Relaxed crystal structures

LaAgPb (P63mc), relaxed in r2SCAN:
{"group": "P6_3mc", "cell": {"a": 4.906, "c": 7.95}, "sites": [["La", "2a", 0, 0, 0], ["Ag", "2b", "1/3", "2/3", 0.1971], ["Pb", "2b", "1/3", "2/3", 0.7831]]}

SrHgPb (P63mc), relaxed in r2SCAN:
{"group": "P6_3mc", "cell": {"a": 5.047, "c": 8.3}, "sites": [["Sr", "2a", 0, 0, 0], ["Hg", "2b", "1/3", "2/3", 0.1934], ["Pb", "2b", "1/3", "2/3", 0.7864]]}

CsTlPb (Cm), no spin, relaxed in r2SCAN:
{"group": "Cm", "cell": {"a": 14.904, "b": 11.749, "c": 11.004, "beta": 134.74}, "sites": [["Pb", "2a", 0.1516, 0, 0.4545], ["Pb", "2a", 0.882, 0, 1.018], ["Pb", "4b", 0.2738, 0.2223, 1.1801], ["Pb", "2a", 0.185, 0, 0.9929], ["Tl", "2a", 0.3541, 0, 0.4248], ["Tl", "4b", 1.0968, 0.1802, 0.2204], ["Tl", "4b", 0.9442, 0.1452, 0.8266], ["Cs", "2a", 0.5624, 0, 1.348], ["Cs", "2a", 0.8786, 0, 0.4279], ["Cs", "2a", 0.515, 0, 0.8867], ["Cs", "4b", 0.1446, 0.2526, 0.7116]]}

CsTlPb (P1), no spin, relaxed in r2SCAN:
{"group": "P1", "cell": {"a": 9.651, "b": 9.528, "c": 9.956, "alpha": 109.83, "beta": 113.1, "gamma": 108.86}, "sites": [["Pb", "1a", 0.356, 0.356, 0.356], ["Pb", "1a", 0.8765, 0.0977, 0.1473], ["Pb", "1a", 0.1304, 0.6803, 0.0197], ["Pb", "1a", 0.0494, 0.0154, 0.6824], ["Pb", "1a", 0.9122, 0.6967, 0.7099], ["Tl", "1a", 0.6778, 0.8606, 0.7121], ["Tl", "1a", 0.7597, 0.6904, 0.9452], ["Tl", "1a", 0.3392, 0.0418, 0.0199], ["Tl", "1a", 0.0686, 0.229, -0.0068], ["Tl", "1a", 0.1572, -0.0049, 0.2591], ["Cs", "1a", 0.5802, 0.6474, 0.2354], ["Cs", "1a", 0.5806, 0.215, 0.8283], ["Cs", "1a", 0.2495, 0.4655, 0.7068], ["Cs", "1a", 0.1214, 0.6485, 0.3929], ["Cs", "1a", 0.6906, 0.1721, 0.4569]]}

SrCaPb (P-62m), no spin, relaxed in r2SCAN:
{"group": "P-62m", "cell": {"a": 8.552, "c": 5.1}, "sites": [["Sr", "3g", 0.5791, 0, 0.5], ["Ca", "3f", 0.2539, 0, 0], ["Pb", "2c", "1/3", "2/3", 0], ["Pb", "1b", 0, 0, 0.5]]}

LiYPb (F-43m), relaxed in r2SCAN:
{"group": "F-43m", "cell": {"a": 6.629}, "sites": [["Li", "4a", 0, 0, 0], ["Y", "4c", 0.25, 0.25, 0.25], ["Pb", "4d", 0.75, 0.75, 0.75]]}

NaYPb (F-43m), relaxed in r2SCANh:
{"group": "F-43m", "cell": {"a": 7.293}, "sites": [["Pb", "4a", 0, 0, 0], ["Y", "4c", 0.25, 0.25, 0.25], ["Na", "4d", 0.75, 0.75, 0.75]]}

LiScPb (F-43m), relaxed in r2SCANh:
{"group": "F-43m", "cell": {"a": 6.739}, "sites": [["Pb", "4a", 0, 0, 0], ["Sc", "4c", 0.25, 0.25, 0.25], ["Li", "4d", 0.75, 0.75, 0.75]]}

LiScPb (F-43m), relaxed in r2SCAN:
{"group": "F-43m", "cell": {"a": 6.749}, "sites": [["Pb", "4a", 0, 0, 0], ["Sc", "4c", 0.25, 0.25, 0.25], ["Li", "4d", 0.75, 0.75, 0.75]]}
